Relaxed structures from a DFT study of SiCl2SiCl3 adsorbed on Si-terminated C54-TiSi2(111) precovered with 8.8 Si per nm²

They can include metastable forms and reference structures, such as a clean host or a free molecule. Learned potentials proposed many of the starting structures, and made any amorphous part.

A slab (Cl5Si62Ti24), relaxed in rev-vdW-DF2 with the first 30 atoms held:
91
Lattice="11.8869 0 0 -3.2621 11.4608 0 0 0 27.5" pbc="T T F"
Si 0.07 2.651 6
Si 6.014 2.651 6
Si 2.945 6.471 6
Si 8.889 6.471 6
Si -0.123 10.292 6
Si 5.82 10.292 6
Si 3.042 1.896 6.934
Si 8.986 1.896 6.934
Si -0.026 5.716 6.934
Si 5.917 5.716 6.934
Si 2.849 9.536 6.934
Si 8.792 9.536 6.934
Ti 5.072 0.384 7.256
Ti 11.016 0.384 7.256
Ti 2.004 4.204 7.256
Ti 7.947 4.204 7.256
Ti -1.065 8.024 7.256
Ti 4.879 8.024 7.256
Ti -0.968 3.448 8.19
Ti 4.975 3.448 8.19
Ti 1.907 7.269 8.19
Ti 7.85 7.269 8.19
Ti -1.162 11.089 8.19
Ti 4.782 11.089 8.19
Si 1.062 1.936 8.512
Si 7.005 1.936 8.512
Si 3.937 5.757 8.512
Si 9.88 5.757 8.512
Si 0.868 9.577 8.512
Si 6.812 9.577 8.512
Si 4.015 1.189 9.428
Si 9.957 1.186 9.428
Si 0.948 5.001 9.426
Si 6.891 5.003 9.425
Si -2.119 8.822 9.433
Si 3.824 8.824 9.427
Si 2.914 3.442 9.703
Si 8.859 3.442 9.7
Si -0.15 7.258 9.704
Si 5.787 7.261 9.699
Si 2.722 11.078 9.701
Si 8.655 11.087 9.687
Si -0.039 2.656 10.683
Si 5.907 2.659 10.676
Si 2.834 6.47 10.687
Si 8.779 6.466 10.681
Si -0.219 10.297 10.71
Si 5.705 10.293 10.684
Ti 2.03 1.159 11.007
Ti 7.967 1.16 10.993
Ti -1.042 4.983 10.991
Ti 4.898 4.98 10.984
Ti 1.831 8.789 10.987
Ti 7.764 8.786 10.981
Ti 4.949 0.4 11.925
Ti 10.86 0.396 11.926
Ti 1.865 4.204 11.936
Ti 7.805 4.197 11.924
Ti -1.21 8.021 11.95
Ti 4.743 8.028 11.936
Si -2.275 10.391 12.092
Si 3.935 2.758 12.168
Si 9.867 2.751 12.181
Si 6.799 6.546 12.162
Si 0.859 6.563 12.189
Si 3.728 10.382 12.188
Si 0.941 1.892 13.191
Si 6.905 1.9 13.201
Si 3.836 5.7 13.199
Si 9.777 5.699 13.201
Si 0.928 9.627 13.233
Si 6.729 9.56 13.2
Si 8.569 8.015 13.512
Si 8.808 0.425 13.582
Si 2.903 0.483 13.566
Si -0.196 4.242 13.572
Si 5.752 4.254 13.562
Si 2.686 8.028 13.573
Si -1.27 9.606 14.14
Si 4.811 1.985 14.347
Si 10.742 1.965 14.356
Si 1.748 5.774 14.366
Si 7.684 5.774 14.351
Si 4.629 9.592 14.351
Si -1.589 9.497 16.449
Cl 8.385 10.119 16.928
Cl 1.783 10.617 16.893
Cl -1.319 7.531 17.037
Cl 2.589 1.352 17.532
Si -0.108 10.844 17.683
Cl -0.075 10.302 19.659

A slab (Cl5Si62Ti24), relaxed in rev-vdW-DF2 with the first 30 atoms held:
91
Lattice="11.8869 0 0 -3.2621 11.4608 0 0 0 27.5" pbc="T T F"
Si 0.07 2.651 6
Si 6.014 2.651 6
Si 2.945 6.471 6
Si 8.889 6.471 6
Si -0.123 10.292 6
Si 5.82 10.292 6
Si 3.042 1.896 6.934
Si 8.986 1.896 6.934
Si -0.026 5.716 6.934
Si 5.917 5.716 6.934
Si 2.849 9.536 6.934
Si 8.792 9.536 6.934
Ti 5.072 0.384 7.256
Ti 11.016 0.384 7.256
Ti 2.004 4.204 7.256
Ti 7.947 4.204 7.256
Ti -1.065 8.024 7.256
Ti 4.879 8.024 7.256
Ti -0.968 3.448 8.19
Ti 4.975 3.448 8.19
Ti 1.907 7.269 8.19
Ti 7.85 7.269 8.19
Ti -1.162 11.089 8.19
Ti 4.782 11.089 8.19
Si 1.062 1.936 8.512
Si 7.005 1.936 8.512
Si 3.937 5.757 8.512
Si 9.88 5.757 8.512
Si 0.868 9.577 8.512
Si 6.812 9.577 8.512
Si 4.016 1.181 9.433
Si 9.964 1.184 9.425
Si 0.944 5.008 9.428
Si 6.889 5.009 9.428
Si -2.121 8.825 9.426
Si 3.823 8.82 9.427
Si 2.905 3.447 9.687
Si 8.859 3.438 9.701
Si -0.155 7.263 9.7
Si 5.791 7.263 9.706
Si 2.725 11.077 9.702
Si 8.663 11.082 9.702
Si -0.044 2.653 10.684
Si 5.922 2.656 10.704
Si 2.838 6.477 10.682
Si 8.779 6.478 10.68
Si -0.236 10.287 10.681
Si 5.71 10.288 10.687
Ti 2.017 1.149 10.993
Ti 7.971 1.147 10.978
Ti -1.046 4.98 10.993
Ti 4.906 4.978 11.011
Ti 1.833 8.805 10.989
Ti 7.774 8.801 10.989
Ti 4.928 0.38 11.942
Ti 10.878 0.387 11.937
Ti 1.848 4.218 11.927
Ti 7.821 4.221 11.925
Ti -1.208 8.021 11.927
Ti 4.739 8.023 11.937
Si 3.865 2.753 12.081
Si 9.863 2.741 12.184
Si 0.855 6.574 12.171
Si 6.807 6.577 12.179
Si -2.213 10.371 12.169
Si 3.732 10.383 12.188
Si 0.962 1.915 13.196
Si 7.035 1.972 13.197
Si 3.817 5.712 13.197
Si 9.775 5.721 13.2
Si 0.763 9.528 13.2
Si 6.709 9.524 13.202
Si 2.838 0.403 13.547
Si 8.815 0.397 13.57
Si -0.208 4.247 13.581
Si 5.772 4.286 13.575
Si 2.675 8.067 13.571
Si 8.625 8.072 13.568
Si 4.849 1.944 14.155
Si 1.718 5.793 14.341
Si -1.328 9.601 14.349
Si 10.75 1.96 14.354
Si 7.686 5.795 14.358
Si 4.619 9.6 14.365
Si 5.115 1.782 16.471
Cl 1.721 2.841 16.944
Cl 7.024 2.38 17.008
Cl 1.546 11.276 17.037
Cl 4.142 5.118 17.352
Si 3.626 3.153 17.664
Cl 3.664 2.752 19.672

A slab (Cl5Si62Ti24), relaxed in rev-vdW-DF2 with the first 30 atoms held:
91
Lattice="11.8869 0 0 -3.2621 11.4608 0 0 0 27.5" pbc="T T F"
Si 0.07 2.651 6
Si 6.014 2.651 6
Si 2.945 6.471 6
Si 8.889 6.471 6
Si -0.123 10.292 6
Si 5.82 10.292 6
Si 3.042 1.896 6.934
Si 8.986 1.896 6.934
Si -0.026 5.716 6.934
Si 5.917 5.716 6.934
Si 2.849 9.536 6.934
Si 8.792 9.536 6.934
Ti 5.072 0.384 7.256
Ti 11.016 0.384 7.256
Ti 2.004 4.204 7.256
Ti 7.947 4.204 7.256
Ti -1.065 8.024 7.256
Ti 4.879 8.024 7.256
Ti -0.968 3.448 8.19
Ti 4.975 3.448 8.19
Ti 1.907 7.269 8.19
Ti 7.85 7.269 8.19
Ti -1.162 11.089 8.19
Ti 4.782 11.089 8.19
Si 1.062 1.936 8.512
Si 7.005 1.936 8.512
Si 3.937 5.757 8.512
Si 9.88 5.757 8.512
Si 0.868 9.577 8.512
Si 6.812 9.577 8.512
Si 4.016 1.183 9.425
Si 9.96 1.181 9.427
Si 0.949 5.004 9.427
Si 6.893 5.002 9.433
Si -2.122 8.829 9.428
Si 3.82 8.827 9.428
Si 2.912 3.441 9.7
Si 8.862 3.438 9.704
Si -0.153 7.257 9.701
Si 5.78 7.267 9.687
Si 2.722 11.082 9.7
Si 8.664 11.083 9.703
Si -0.041 2.65 10.687
Si 5.904 2.646 10.681
Si 2.831 6.472 10.684
Si 8.793 6.476 10.71
Si -0.23 10.299 10.676
Si 5.71 10.296 10.683
Ti 2.023 1.16 10.984
Ti 7.97 1.163 10.99
Ti -1.044 4.968 10.987
Ti 4.889 4.966 10.981
Ti 1.83 8.8 10.993
Ti 7.78 8.799 11.007
Ti 4.93 0.376 11.924
Ti 10.877 0.384 11.936
Ti 1.868 4.208 11.936
Ti 7.802 4.201 11.95
Ti -1.188 8.041 11.925
Ti 4.723 8.037 11.926
Si 6.737 6.571 12.092
Si 3.924 2.726 12.162
Si 9.871 2.743 12.189
Si 0.853 6.562 12.188
Si -2.203 10.399 12.168
Si 3.73 10.391 12.181
Si 0.961 1.88 13.199
Si 6.902 1.878 13.201
Si 3.854 5.74 13.2
Si 9.94 5.807 13.233
Si 0.768 9.541 13.201
Si 6.691 9.533 13.191
Si 5.694 4.195 13.512
Si 2.877 0.434 13.562
Si 8.816 0.421 13.572
Si -0.189 4.208 13.573
Si 2.671 8.065 13.582
Si 8.653 8.124 13.566
Si 7.742 5.786 14.14
Si -1.326 9.626 14.346
Si 4.81 1.954 14.351
Si 10.76 1.954 14.366
Si 1.754 5.772 14.351
Si 4.605 9.605 14.356
Si 7.429 5.671 16.45
Cl 5.513 6.282 16.933
Cl -1.092 6.806 16.895
Cl 7.711 3.706 17.034
Cl 8.329 8.992 17.528
Si 8.903 7.026 17.683
Cl 8.935 6.488 19.659

A slab (Cl5Si62Ti24), relaxed in rev-vdW-DF2 with the first 30 atoms held:
91
Lattice="11.8869 0 0 -3.2621 11.4608 0 0 0 27.5" pbc="T T F"
Si 0.07 2.651 6
Si 6.014 2.651 6
Si 2.945 6.471 6
Si 8.889 6.471 6
Si -0.123 10.292 6
Si 5.82 10.292 6
Si 3.042 1.896 6.934
Si 8.986 1.896 6.934
Si -0.026 5.716 6.934
Si 5.917 5.716 6.934
Si 2.849 9.536 6.934
Si 8.792 9.536 6.934
Ti 5.072 0.384 7.256
Ti 11.016 0.384 7.256
Ti 2.004 4.204 7.256
Ti 7.947 4.204 7.256
Ti -1.065 8.024 7.256
Ti 4.879 8.024 7.256
Ti -0.968 3.448 8.19
Ti 4.975 3.448 8.19
Ti 1.907 7.269 8.19
Ti 7.85 7.269 8.19
Ti -1.162 11.089 8.19
Ti 4.782 11.089 8.19
Si 1.062 1.936 8.512
Si 7.005 1.936 8.512
Si 3.937 5.757 8.512
Si 9.88 5.757 8.512
Si 0.868 9.577 8.512
Si 6.812 9.577 8.512
Si 4.013 1.185 9.428
Si 9.957 1.188 9.428
Si 0.948 5.005 9.424
Si 6.89 5.002 9.426
Si -2.119 8.825 9.427
Si 3.823 8.822 9.434
Si 2.915 3.441 9.699
Si 8.856 3.442 9.701
Si -0.157 7.262 9.699
Si 5.793 7.26 9.705
Si 2.713 11.087 9.69
Si 8.665 11.078 9.703
Si -0.035 2.659 10.675
Si 5.904 2.655 10.683
Si 2.837 6.468 10.681
Si 8.779 6.47 10.684
Si -0.238 10.293 10.684
Si 5.725 10.296 10.712
Ti 2.023 1.159 10.994
Ti 7.974 1.157 11.01
Ti -1.045 4.98 10.98
Ti 4.901 4.983 10.99
Ti 1.822 8.789 10.987
Ti 7.776 8.788 10.986
Ti 4.916 0.395 11.928
Ti 10.891 0.402 11.927
Ti 1.861 4.198 11.922
Ti 7.807 4.204 11.933
Ti -1.2 8.029 11.936
Ti 4.734 8.021 11.955
Si 3.671 10.392 12.099
Si 3.923 2.751 12.178
Si 9.877 2.759 12.159
Si 0.856 6.547 12.158
Si 6.803 6.562 12.183
Si -2.216 10.382 12.189
Si 0.958 1.901 13.203
Si 6.884 1.888 13.194
Si 3.831 5.697 13.201
Si 9.782 5.701 13.193
Si 0.781 9.561 13.203
Si 6.871 9.625 13.229
Si 2.626 8.023 13.526
Si 2.86 0.424 13.585
Si 8.844 0.471 13.574
Si 5.745 4.239 13.57
Si -0.191 4.255 13.556
Si 8.629 8.026 13.572
Si 4.678 9.586 14.159
Si 10.742 1.996 14.335
Si 1.735 5.769 14.343
Si 4.795 1.967 14.351
Si 7.693 5.764 14.351
Si -1.32 9.592 14.354
Si 4.503 9.568 16.496
Cl 7.8 11.048 16.91
Cl 3.562 7.834 17.125
Cl 3.382 11.202 17.086
Cl 7.459 7.786 17.501
Si 6.54 9.613 17.678
Cl 6.2 10.016 19.658
